Relaxed structures from a DFT study of Mo substituting for Rh at the Σ3 (111)[1-10] symmetric tilt grain boundary in CsCl-type RhAl

They can include metastable forms and reference structures, such as a clean host or a free molecule. Learned potentials proposed many of the starting structures, and made any amorphous part.

A periodic cell (Al64MoRh63), relaxed in r2SCAN:
128
Lattice="11.9142 0 0 0 11.9142 0 0 0 11.9142" pbc="T T T"
Rh 3.034 0 0.001
Rh 5.956 0 0
Rh 8.877 0 0
Mo 11.913 0 0.001
Rh 2.986 2.988 0.001
Rh 5.955 2.981 0
Rh 8.924 2.989 0
Rh 11.912 3.037 0.001
Rh 2.979 5.957 0.001
Rh 5.956 5.957 0
Rh 8.932 5.958 0
Rh 11.913 5.957 0
Rh -0.001 8.878 0
Rh 2.987 8.926 0
Rh 5.956 8.933 0
Rh 8.925 8.926 0
Al 1.48 1.482 1.482
Al 4.466 1.486 1.486
Al 7.446 1.486 1.486
Al 10.431 1.483 1.482
Al 1.485 4.468 1.487
Al 4.465 4.467 1.489
Al 7.446 4.467 1.489
Al 10.426 4.468 1.487
Al 1.485 7.446 1.487
Al 4.465 7.447 1.489
Al 7.446 7.447 1.489
Al 10.427 7.447 1.487
Al 1.48 10.431 1.483
Al 4.465 10.428 1.487
Al 7.446 10.428 1.486
Al 10.432 10.432 1.482
Rh -0.001 0.001 3.036
Rh 2.987 0 2.989
Rh 5.956 0 2.981
Rh 8.925 0 2.989
Rh 2.975 2.976 2.977
Rh 5.956 2.978 2.979
Rh 8.937 2.976 2.977
Rh 11.913 2.988 2.988
Rh 2.977 5.957 2.979
Rh 5.956 5.957 2.98
Rh 8.935 5.957 2.979
Rh 11.913 5.957 2.981
Rh 2.975 8.938 2.977
Rh 5.956 8.936 2.979
Rh 8.937 8.938 2.977
Rh 11.913 8.926 2.988
Al 1.484 1.486 4.468
Al 4.465 1.488 4.467
Al 7.446 1.488 4.467
Al 10.427 1.486 4.468
Al 1.486 4.467 4.468
Al 4.464 4.466 4.466
Al 7.447 4.466 4.466
Al 10.425 4.467 4.467
Al 1.486 7.447 4.467
Al 4.464 7.448 4.466
Al 7.447 7.448 4.466
Al 10.425 7.447 4.467
Al 1.484 10.428 4.468
Al 4.465 10.426 4.467
Al 7.446 10.426 4.467
Al 10.427 10.428 4.467
Rh 2.979 0 5.957
Rh 5.956 0 5.958
Rh 8.932 0 5.958
Rh 11.913 0 5.957
Rh 2.977 2.978 5.958
Rh 5.955 2.98 5.958
Rh 8.934 2.978 5.958
Rh 11.913 2.981 5.957
Rh 2.978 5.957 5.957
Rh 5.956 5.957 5.958
Rh 8.933 5.958 5.958
Rh 11.913 5.957 5.958
Rh 2.977 8.936 5.957
Rh 5.956 8.935 5.957
Rh 8.934 8.936 5.957
Rh 11.913 8.934 5.958
Al 1.484 1.486 7.448
Al 4.465 1.488 7.448
Al 7.446 1.488 7.448
Al 10.427 1.486 7.447
Al 1.486 4.467 7.448
Al 4.464 4.466 7.449
Al 7.447 4.466 7.449
Al 10.425 4.467 7.448
Al 1.486 7.447 7.448
Al 4.464 7.448 7.449
Al 7.447 7.448 7.449
Al 10.425 7.447 7.448
Al 1.484 10.428 7.447
Al 4.465 10.426 7.448
Al 7.446 10.426 7.448
Al 10.427 10.428 7.447
Rh 2.986 0 8.927
Rh 5.955 0 8.934
Rh 8.925 0 8.927
Rh 11.912 -0.001 8.879
Rh 2.974 2.976 8.938
Rh 5.956 2.978 8.936
Rh 8.936 2.976 8.938
Rh 11.913 2.988 8.927
Rh 2.977 5.957 8.936
Rh 5.955 5.957 8.935
Rh 8.934 5.957 8.936
Rh 11.913 5.957 8.934
Rh 2.975 8.938 8.938
Rh 5.955 8.936 8.936
Rh 8.936 8.938 8.938
Rh 11.913 8.926 8.927
Al 1.479 1.482 10.434
Al 4.465 1.486 10.429
Al 7.446 1.486 10.429
Al 10.431 1.483 10.432
Al 1.485 4.468 10.428
Al 4.465 4.467 10.426
Al 7.446 4.467 10.426
Al 10.427 4.468 10.428
Al 1.485 7.446 10.428
Al 4.465 7.447 10.426
Al 7.446 7.447 10.427
Al 10.426 7.446 10.428
Al 1.481 10.431 10.433
Al 4.465 10.428 10.429
Al 7.446 10.428 10.429
Al 10.432 10.432 10.434

A periodic cell (Al56MoRh55), relaxed in r2SCAN with the first 20 atoms held:
112
Lattice="8.4246 0 0 4.2123 7.2959 0 0 0 24.8671" pbc="T T T"
Rh 2.106 1.216 0
Rh 6.318 1.216 0
Rh 4.212 4.864 0
Rh 8.425 4.864 0
Al 0 0 1.223
Al 4.212 0 1.223
Al 2.106 3.648 1.223
Al 6.318 3.648 1.223
Rh 4.212 2.432 1.934
Rh 8.425 2.432 1.934
Rh 6.318 6.08 1.934
Rh 10.531 6.08 1.934
Rh 4.212 2.432 22.933
Rh 8.425 2.432 22.933
Rh 6.318 6.08 22.933
Rh 10.531 6.08 22.933
Al 0 0 23.644
Al 4.212 0 23.644
Al 2.106 3.648 23.644
Al 6.318 3.648 23.644
Al 2.106 1.216 2.71
Al 6.318 1.216 2.71
Al 4.212 4.864 2.71
Al 8.424 4.864 2.71
Rh -0.001 0 3.676
Rh 4.212 0 3.675
Rh 2.106 3.648 3.676
Rh 6.318 3.648 3.676
Al 4.212 2.431 4.479
Al 8.424 2.432 4.479
Al 6.318 6.079 4.479
Al 10.53 6.079 4.479
Rh 2.107 1.216 5.355
Rh 6.316 1.216 5.356
Rh 4.211 4.862 5.356
Rh 8.424 4.863 5.358
Al 2.105 3.647 6.215
Al 6.318 3.647 6.215
Al 4.211 7.295 6.215
Al 8.423 7.294 6.215
Rh 4.211 2.43 7.076
Rh 8.423 2.43 7.067
Rh 6.317 6.078 7.066
Rh 10.529 6.078 7.067
Al 2.102 1.211 7.951
Al 6.32 1.212 7.951
Al 4.211 4.865 7.951
Al 8.423 4.862 7.955
Rh 6.323 3.649 8.748
Rh 10.523 3.648 8.748
Rh 4.211 7.294 8.744
Rh 8.423 7.287 8.748
Al 4.211 2.429 9.714
Al 8.423 2.426 9.723
Al 6.314 6.078 9.723
Al 10.531 6.078 9.723
Rh 2.095 1.208 10.476
Rh 6.326 1.208 10.476
Rh 4.21 4.872 10.476
Rh 8.423 4.862 10.505
Al 6.319 3.647 11.22
Al 10.526 3.647 11.221
Al 4.21 7.293 11.208
Al 8.423 7.291 11.22
Mo 4.21 2.432 12.433
Rh 8.422 2.412 12.433
Rh 6.295 6.095 12.434
Rh 10.549 6.095 12.433
Al 6.319 3.647 13.646
Al 10.526 3.646 13.647
Al 8.422 7.29 13.647
Al 4.21 7.293 13.659
Rh 2.094 1.208 14.391
Rh 6.325 1.208 14.39
Rh 4.21 4.872 14.391
Rh 8.422 4.862 14.362
Al 8.422 2.426 15.143
Al 6.314 6.078 15.144
Al 10.531 6.078 15.144
Al 4.21 2.429 15.153
Rh 6.323 3.648 16.118
Rh 10.523 3.648 16.119
Rh 4.21 7.293 16.123
Rh 8.423 7.286 16.119
Al 2.102 1.211 16.916
Al 6.319 1.211 16.916
Al 4.211 4.865 16.916
Al 8.423 4.861 16.912
Rh 4.211 2.43 17.791
Rh 8.423 2.43 17.8
Rh 6.317 6.078 17.8
Rh 10.529 6.077 17.801
Al 2.105 3.647 18.651
Al 6.318 3.647 18.651
Al 4.211 7.294 18.652
Al 8.423 7.294 18.652
Rh 2.107 1.216 19.511
Rh 6.316 1.216 19.512
Rh 4.212 4.861 19.512
Rh 8.423 4.863 19.509
Al 4.212 2.431 20.388
Al 8.424 2.431 20.388
Al 6.318 6.079 20.388
Al 10.53 6.079 20.388
Rh -0.001 0 21.191
Rh 4.212 0 21.192
Rh 2.106 3.648 21.191
Rh 6.318 3.648 21.192
Al 2.106 1.216 22.157
Al 6.318 1.216 22.157
Al 4.212 4.864 22.157
Al 8.424 4.864 22.157

A periodic cell (Al56MoRh55), relaxed in r2SCAN with the first 20 atoms held:
112
Lattice="8.4246 0 0 4.2123 7.2959 0 0 0 24.8671" pbc="T T T"
Rh 2.106 1.216 0
Rh 6.318 1.216 0
Rh 4.212 4.864 0
Rh 8.425 4.864 0
Al 0 0 1.223
Al 4.212 0 1.223
Al 2.106 3.648 1.223
Al 6.318 3.648 1.223
Rh 4.212 2.432 1.934
Rh 8.425 2.432 1.934
Rh 6.318 6.08 1.934
Rh 10.531 6.08 1.934
Rh 4.212 2.432 22.933
Rh 8.425 2.432 22.933
Rh 6.318 6.08 22.933
Rh 10.531 6.08 22.933
Al 0 0 23.644
Al 4.212 0 23.644
Al 2.106 3.648 23.644
Al 6.318 3.648 23.644
Al 2.106 1.216 2.718
Al 6.318 1.217 2.714
Al 4.213 4.863 2.714
Al 8.423 4.863 2.714
Rh 0.001 0 3.677
Rh 4.211 0 3.676
Rh 2.106 3.646 3.677
Rh 6.319 3.647 3.679
Al 4.212 2.43 4.484
Al 8.425 2.431 4.484
Al 6.319 6.079 4.483
Al 10.531 6.079 4.478
Rh 2.106 1.215 5.371
Rh 6.319 1.214 5.357
Rh 4.212 4.863 5.356
Rh 8.425 4.863 5.356
Al 2.106 3.644 6.219
Al 6.319 3.645 6.225
Al 4.213 7.294 6.219
Al 8.424 7.294 6.219
Rh 4.216 2.43 7.071
Rh 8.421 2.43 7.071
Rh 6.318 6.073 7.07
Rh 10.531 6.077 7.06
Al 2.107 1.212 8.008
Al 6.319 1.216 7.958
Al 4.216 4.858 7.958
Al 8.421 4.857 7.958
Rh 10.531 3.66 8.743
Rh 8.439 7.282 8.743
Rh 12.623 7.283 8.744
Rh 6.319 3.644 8.771
Al 4.189 2.413 9.734
Al 8.45 2.413 9.735
Al 6.319 6.102 9.734
Al 10.531 6.075 9.691
Rh 6.319 1.224 10.51
Rh 4.224 4.853 10.511
Rh 8.413 4.853 10.512
Mo 2.108 1.211 10.72
Al 6.318 3.643 11.233
Al 10.531 3.716 11.204
Al 8.489 7.255 11.204
Al 12.575 7.255 11.204
Rh 10.53 6.078 12.438
Rh 4.261 2.461 12.504
Rh 8.377 2.461 12.504
Rh 6.319 6.021 12.504
Al 0.009 0 13.641
Al 4.202 0 13.64
Al 2.106 3.632 13.641
Al 6.318 3.643 13.672
Rh 2.106 1.211 14.307
Rh 6.318 1.206 14.379
Rh 4.207 4.863 14.38
Rh 8.429 4.863 14.38
Al 4.21 2.427 15.144
Al 8.426 2.427 15.144
Al 6.318 6.078 15.144
Al 10.53 6.075 15.143
Rh 0.006 0 16.105
Rh 4.205 0 16.105
Rh 2.106 3.637 16.105
Rh 6.318 3.644 16.122
Al 2.106 1.213 16.897
Al 6.318 1.211 16.913
Al 4.211 4.861 16.913
Al 8.425 4.861 16.913
Rh 4.212 2.429 17.791
Rh 8.424 2.429 17.791
Rh 6.318 6.077 17.792
Rh 10.53 6.077 17.79
Al 2.106 3.645 18.647
Al 4.213 7.295 18.647
Al 8.423 7.295 18.647
Al 6.318 3.646 18.654
Rh 2.106 1.215 19.504
Rh 6.318 1.214 19.506
Rh 4.211 4.863 19.506
Rh 8.425 4.863 19.506
Al 4.212 2.431 20.387
Al 8.425 2.431 20.387
Al 6.318 6.08 20.387
Al 10.531 6.079 20.387
Rh 0 -0.001 21.188
Rh 4.212 -0.001 21.188
Rh 2.106 3.648 21.188
Rh 6.318 3.648 21.19
Al 2.106 1.216 22.155
Al 6.319 1.216 22.156
Al 4.212 4.864 22.156
Al 8.425 4.864 22.157

A slab (Al56MoRh55), relaxed in r2SCAN with the first 20 atoms held:
112
Lattice="8.4246 0 0 4.2123 7.2959 0 0 0 36.31" pbc="T T F"
Rh 4.208 2.438 16.63
Rh 8.42 2.438 16.63
Rh 6.314 6.086 16.63
Rh 10.526 6.086 16.63
Al 4.208 0.006 17.323
Al 8.421 0.006 17.323
Al 6.314 3.654 17.323
Al 10.527 3.654 17.323
Rh 2.102 1.222 18.542
Rh 6.314 1.222 18.542
Rh 4.208 4.87 18.542
Rh 8.42 4.87 18.542
Al 4.208 0.006 19.759
Al 8.421 0.006 19.759
Al 6.314 3.654 19.759
Al 10.527 3.654 19.759
Rh 4.208 2.438 20.448
Rh 8.42 2.438 20.448
Rh 6.314 6.086 20.448
Rh 10.526 6.086 20.448
Rh 10.526 6.083 6.346
Rh 4.059 2.349 6.606
Rh 8.569 2.349 6.606
Rh 6.314 6.253 6.606
Al 10.526 3.845 7.061
Al 8.587 7.201 7.062
Al 12.466 7.201 7.061
Al 6.314 3.651 7.185
Mo 2.102 1.221 7.648
Rh 6.314 1.244 8.066
Rh 4.23 4.854 8.066
Rh 8.398 4.854 8.066
Al 10.526 6.083 8.838
Al 4.242 2.454 8.976
Al 8.387 2.454 8.975
Al 6.314 6.045 8.975
Rh 0.01 0.011 9.761
Rh 4.194 0.011 9.761
Rh 2.102 3.636 9.762
Rh 6.314 3.651 9.834
Al 2.102 1.22 10.538
Al 6.314 1.202 10.593
Al 4.193 4.877 10.594
Al 8.435 4.877 10.594
Rh 4.205 2.434 11.51
Rh 8.424 2.434 11.51
Rh 6.314 6.089 11.51
Rh 10.526 6.084 11.477
Al 4.207 0.004 12.31
Al 8.421 0.004 12.31
Al 6.314 3.652 12.34
Al 10.526 3.652 12.311
Rh 2.102 1.222 13.191
Rh 6.314 1.218 13.195
Rh 4.205 4.87 13.196
Rh 8.423 4.87 13.196
Al 4.206 2.436 14.082
Al 8.422 2.436 14.082
Al 6.314 6.087 14.082
Al 10.526 6.085 14.07
Rh 4.209 0.005 14.873
Rh 8.419 0.005 14.873
Rh 6.314 3.653 14.878
Rh 10.526 3.655 14.874
Al 2.102 1.222 15.832
Al 6.314 1.221 15.837
Al 4.207 4.87 15.837
Al 8.421 4.87 15.837
Al 2.102 1.222 21.247
Al 6.314 1.222 21.248
Al 4.208 4.87 21.248
Al 8.42 4.87 21.248
Rh 4.208 0.005 22.202
Rh 8.42 0.005 22.202
Rh 6.314 3.654 22.202
Rh 10.526 3.653 22.202
Al 4.208 2.438 23.013
Al 8.42 2.438 23.013
Al 6.314 6.085 23.013
Al 10.526 6.085 23.013
Rh 2.102 1.222 23.878
Rh 6.314 1.222 23.878
Rh 4.208 4.87 23.878
Rh 8.42 4.87 23.878
Al 4.208 0.006 24.754
Al 8.42 0.006 24.754
Al 6.314 3.654 24.754
Al 10.526 3.654 24.754
Rh 4.208 2.438 25.588
Rh 8.42 2.438 25.588
Rh 6.314 6.086 25.588
Rh 10.526 6.086 25.588
Al 2.101 1.222 26.476
Al 6.314 1.222 26.476
Al 4.207 4.87 26.476
Al 8.42 4.87 26.476
Rh 4.207 0.007 27.26
Rh 8.42 0.007 27.26
Rh 6.314 3.655 27.26
Rh 10.526 3.655 27.26
Al 4.207 2.439 28.317
Al 8.42 2.439 28.317
Al 6.314 6.087 28.317
Al 10.526 6.087 28.317
Rh 2.101 1.223 28.96
Rh 6.314 1.223 28.96
Rh 4.207 4.871 28.96
Rh 8.42 4.871 28.96
Al 4.207 0.006 29.819
Al 8.42 0.006 29.819
Al 6.314 3.654 29.819
Al 10.526 3.654 29.819

A slab (Al56MoRh55), relaxed in r2SCAN with the first 20 atoms held:
112
Lattice="8.4246 0 0 4.2123 7.2959 0 0 0 36.31" pbc="T T F"
Rh 4.208 2.438 16.63
Rh 8.42 2.438 16.63
Rh 6.314 6.086 16.63
Rh 10.526 6.086 16.63
Al 4.208 0.006 17.323
Al 8.421 0.006 17.323
Al 6.314 3.654 17.323
Al 10.527 3.654 17.323
Rh 2.102 1.222 18.542
Rh 6.314 1.222 18.542
Rh 4.208 4.87 18.542
Rh 8.42 4.87 18.542
Al 4.208 0.006 19.759
Al 8.421 0.006 19.759
Al 6.314 3.654 19.759
Al 10.527 3.654 19.759
Rh 4.208 2.438 20.448
Rh 8.42 2.438 20.448
Rh 6.314 6.086 20.448
Rh 10.526 6.086 20.448
Rh 8.42 2.46 6.523
Rh 6.332 6.076 6.524
Rh 10.508 6.076 6.524
Al 8.42 0.007 7.089
Al 6.325 3.661 7.168
Al 10.515 3.661 7.168
Al 8.42 7.29 7.168
Rh 2.127 1.237 8.083
Rh 6.289 1.237 8.083
Rh 4.208 4.842 8.082
Rh 8.42 4.87 8.118
Al 4.208 2.438 8.775
Al 8.42 2.436 8.903
Al 6.312 6.088 8.903
Al 10.528 6.088 8.903
Rh 4.208 0.019 9.798
Rh 8.42 0.006 9.816
Rh 2.112 3.648 9.798
Rh 6.304 3.648 9.798
Al 2.105 1.224 10.59
Al 6.311 1.224 10.59
Al 4.208 4.865 10.589
Al 8.42 4.87 10.599
Rh 4.208 2.438 11.493
Rh 8.42 2.443 11.501
Rh 6.318 6.084 11.501
Rh 10.522 6.084 11.501
Al 4.208 0.008 12.32
Al 8.42 0.005 12.323
Al 6.312 3.652 12.32
Al 10.529 3.652 12.32
Rh 2.1 1.221 13.198
Rh 6.316 1.221 13.198
Rh 4.208 4.872 13.197
Rh 8.42 4.87 13.206
Al 4.208 2.438 14.065
Al 8.42 2.437 14.075
Al 6.314 6.085 14.075
Al 10.526 6.085 14.075
Rh 4.208 0.007 14.877
Rh 8.42 0.005 14.878
Rh 6.312 3.653 14.877
Rh 10.528 3.653 14.877
Al 2.102 1.222 15.833
Al 6.314 1.222 15.833
Al 4.208 4.87 15.833
Al 8.42 4.87 15.835
Al 2.101 1.221 21.247
Al 6.315 1.221 21.247
Al 4.208 4.871 21.247
Al 8.42 4.87 21.24
Rh 4.208 0.002 22.204
Rh 8.42 0.005 22.203
Rh 6.317 3.655 22.204
Rh 10.523 3.655 22.204
Al 4.208 2.437 22.988
Al 8.42 2.433 23.013
Al 6.311 6.087 23.013
Al 10.529 6.087 23.013
Rh 2.101 1.221 23.881
Rh 6.314 1.221 23.881
Rh 4.208 4.869 23.88
Rh 8.42 4.869 23.881
Al 4.208 0 24.759
Al 8.42 0.004 24.756
Al 6.317 3.654 24.759
Al 10.523 3.654 24.759
Rh 4.208 2.436 25.547
Rh 8.42 2.427 25.598
Rh 6.306 6.088 25.597
Rh 10.534 6.088 25.597
Al 8.42 4.867 26.445
Al 2.098 1.217 26.5
Al 6.318 1.217 26.5
Al 4.208 4.873 26.499
Rh 8.42 0.004 27.291
Rh 6.323 3.657 27.271
Rh 10.517 3.657 27.271
Rh 8.42 7.288 27.271
Al 4.208 2.434 28.032
Al 8.42 2.408 28.314
Al 6.289 6.098 28.313
Al 10.552 6.098 28.313
Rh 8.42 4.869 28.915
Rh 2.14 1.243 29.041
Rh 6.276 1.243 29.041
Rh 4.208 4.822 29.039
Al 8.42 0.003 29.808
Al 6.462 3.735 29.924
Al 10.378 3.735 29.924
Al 8.42 7.134 29.919
Mo 4.208 2.44 30.517

A slab (Al56MoRh55), relaxed in r2SCAN with the first 20 atoms held:
112
Lattice="8.4246 0 0 4.2123 7.2959 0 0 0 36.31" pbc="T T F"
Rh 4.208 2.438 16.63
Rh 8.42 2.438 16.63
Rh 6.314 6.086 16.63
Rh 10.526 6.086 16.63
Al 4.208 0.006 17.323
Al 8.421 0.006 17.323
Al 6.314 3.654 17.323
Al 10.527 3.654 17.323
Rh 2.102 1.222 18.542
Rh 6.314 1.222 18.542
Rh 4.208 4.87 18.542
Rh 8.42 4.87 18.542
Al 4.208 0.006 19.759
Al 8.421 0.006 19.759
Al 6.314 3.654 19.759
Al 10.527 3.654 19.759
Rh 4.208 2.438 20.448
Rh 8.42 2.438 20.448
Rh 6.314 6.086 20.448
Rh 10.526 6.086 20.448
Rh 4.208 2.438 6.502
Rh 8.42 2.438 6.502
Rh 6.314 6.086 6.502
Rh 10.527 6.086 6.502
Al 4.208 0.007 7.136
Al 8.42 0.007 7.136
Al 6.314 3.655 7.136
Al 10.527 3.655 7.136
Rh 2.102 1.222 8.094
Rh 6.314 1.222 8.094
Rh 4.208 4.87 8.094
Rh 8.42 4.87 8.094
Al 4.208 2.439 8.889
Al 8.42 2.439 8.889
Al 6.314 6.087 8.889
Al 10.526 6.087 8.889
Rh 4.208 0.006 9.8
Rh 8.42 0.006 9.8
Rh 6.314 3.654 9.8
Rh 10.526 3.654 9.8
Al 2.102 1.221 10.592
Al 6.314 1.221 10.592
Al 4.208 4.869 10.592
Al 8.42 4.869 10.592
Rh 4.208 2.438 11.5
Rh 8.42 2.438 11.5
Rh 6.314 6.086 11.5
Rh 10.526 6.086 11.5
Al 4.208 0.005 12.32
Al 8.42 0.005 12.321
Al 6.314 3.653 12.32
Al 10.526 3.653 12.32
Rh 2.102 1.222 13.199
Rh 6.314 1.222 13.199
Rh 4.208 4.87 13.199
Rh 8.42 4.87 13.199
Al 4.208 2.437 14.073
Al 8.42 2.437 14.074
Al 6.314 6.085 14.074
Al 10.526 6.085 14.074
Rh 4.208 0.005 14.878
Rh 8.42 0.005 14.877
Rh 6.314 3.653 14.878
Rh 10.526 3.653 14.878
Al 2.102 1.222 15.834
Al 6.314 1.221 15.834
Al 4.208 4.87 15.834
Al 8.42 4.87 15.834
Al 8.42 4.87 21.246
Al 2.101 1.221 21.252
Al 6.315 1.221 21.252
Al 4.208 4.871 21.251
Rh 4.208 0.01 22.198
Rh 8.42 0.006 22.209
Rh 6.31 3.652 22.198
Rh 10.53 3.652 22.198
Al 4.208 2.438 23.011
Al 8.42 2.437 23.017
Al 6.313 6.086 23.017
Al 10.527 6.086 23.017
Rh 2.104 1.223 23.878
Rh 6.312 1.223 23.878
Rh 4.208 4.869 23.878
Rh 8.42 4.87 23.851
Al 8.42 0.007 24.79
Al 6.32 3.658 24.752
Al 10.52 3.658 24.752
Al 8.42 7.295 24.752
Rh 4.208 2.439 25.581
Rh 8.42 2.46 25.582
Rh 6.332 6.076 25.583
Rh 10.508 6.076 25.583
Al 8.42 4.87 26.444
Al 2.119 1.232 26.495
Al 6.297 1.232 26.495
Al 4.208 4.851 26.497
Rh 4.208 0.002 27.271
Rh 6.317 3.657 27.272
Rh 10.523 3.657 27.272
Mo 8.42 0.008 27.362
Al 4.208 2.437 28.209
Al 8.42 2.434 28.319
Al 6.309 6.089 28.318
Al 10.532 6.089 28.318
Rh 8.42 4.871 28.935
Rh 2.177 1.267 29.048
Rh 6.239 1.268 29.048
Rh 4.208 4.781 29.051
Al 6.388 3.699 29.823
Al 10.453 3.699 29.823
Al 8.42 7.219 29.821
Al 12.633 7.293 29.876

A slab (Al56MoRh55, net moment 3.9 μB), relaxed in r2SCAN with the first 20 atoms held:
112
Lattice="8.4246 0 0 4.2123 7.2959 0 0 0 36.31" pbc="T T F"
Rh 4.208 2.438 16.63
Rh 8.42 2.438 16.63
Rh 6.314 6.086 16.63
Rh 10.526 6.086 16.63
Al 4.208 0.006 17.323
Al 8.421 0.006 17.323
Al 6.314 3.654 17.323
Al 10.527 3.654 17.323
Rh 2.102 1.222 18.542
Rh 6.314 1.222 18.542
Rh 4.208 4.87 18.542
Rh 8.42 4.87 18.542
Al 4.208 0.006 19.759
Al 8.421 0.006 19.759
Al 6.314 3.654 19.759
Al 10.527 3.654 19.759
Rh 4.208 2.438 20.448
Rh 8.42 2.438 20.448
Rh 6.314 6.086 20.448
Rh 10.526 6.086 20.448
Rh 8.42 2.459 6.524
Rh 6.332 6.075 6.525
Rh 10.508 6.075 6.525
Al 8.42 0.007 7.089
Al 6.325 3.661 7.168
Al 10.515 3.661 7.169
Al 8.42 7.289 7.169
Rh 2.127 1.236 8.084
Rh 6.289 1.236 8.084
Rh 4.208 4.841 8.082
Rh 8.42 4.87 8.119
Al 4.208 2.438 8.775
Al 8.42 2.436 8.904
Al 6.312 6.087 8.904
Al 10.528 6.087 8.904
Rh 4.208 0.019 9.799
Rh 8.42 0.006 9.817
Rh 2.112 3.648 9.799
Rh 6.303 3.648 9.799
Al 2.105 1.224 10.591
Al 6.311 1.224 10.591
Al 4.208 4.865 10.59
Al 8.42 4.869 10.6
Rh 4.208 2.438 11.494
Rh 8.42 2.442 11.502
Rh 6.318 6.084 11.501
Rh 10.522 6.084 11.501
Al 4.208 0.008 12.32
Al 8.42 0.005 12.324
Al 6.312 3.652 12.32
Al 10.529 3.652 12.32
Rh 2.1 1.221 13.198
Rh 6.316 1.221 13.198
Rh 4.208 4.871 13.198
Rh 8.42 4.87 13.206
Al 4.208 2.437 14.066
Al 8.42 2.437 14.075
Al 6.314 6.085 14.075
Al 10.526 6.085 14.075
Rh 4.208 0.007 14.877
Rh 8.42 0.005 14.879
Rh 6.313 3.653 14.878
Rh 10.528 3.653 14.878
Al 2.102 1.222 15.833
Al 6.314 1.222 15.833
Al 4.208 4.87 15.832
Al 8.42 4.87 15.835
Al 2.101 1.221 21.247
Al 6.315 1.221 21.247
Al 4.208 4.87 21.247
Al 8.42 4.869 21.241
Rh 4.208 0.002 22.204
Rh 8.42 0.005 22.205
Rh 6.316 3.654 22.204
Rh 10.524 3.654 22.204
Al 4.208 2.437 22.992
Al 8.42 2.434 23.012
Al 6.311 6.086 23.012
Al 10.529 6.086 23.012
Rh 2.101 1.22 23.882
Rh 6.314 1.22 23.882
Rh 4.208 4.869 23.882
Rh 8.42 4.868 23.879
Al 4.208 0.002 24.755
Al 8.42 0.004 24.761
Al 6.316 3.652 24.755
Al 10.525 3.652 24.755
Rh 4.208 2.435 25.558
Rh 8.42 2.425 25.595
Rh 6.305 6.088 25.594
Rh 10.535 6.088 25.594
Al 8.42 4.867 26.442
Al 2.099 1.217 26.502
Al 6.316 1.217 26.502
Al 4.208 4.87 26.502
Rh 8.42 0.003 27.302
Rh 6.321 3.655 27.265
Rh 10.519 3.655 27.265
Rh 8.42 7.291 27.265
Al 4.208 2.434 28.09
Al 8.42 2.413 28.318
Al 6.294 6.094 28.315
Al 10.546 6.094 28.315
Rh 8.42 4.868 28.912
Rh 2.135 1.239 29.042
Rh 6.281 1.239 29.042
Rh 4.208 4.827 29.043
Al 8.42 0.002 29.836
Al 6.437 3.718 29.866
Al 10.403 3.718 29.866
Al 8.42 7.161 29.866
Mo 4.208 2.438 30.702
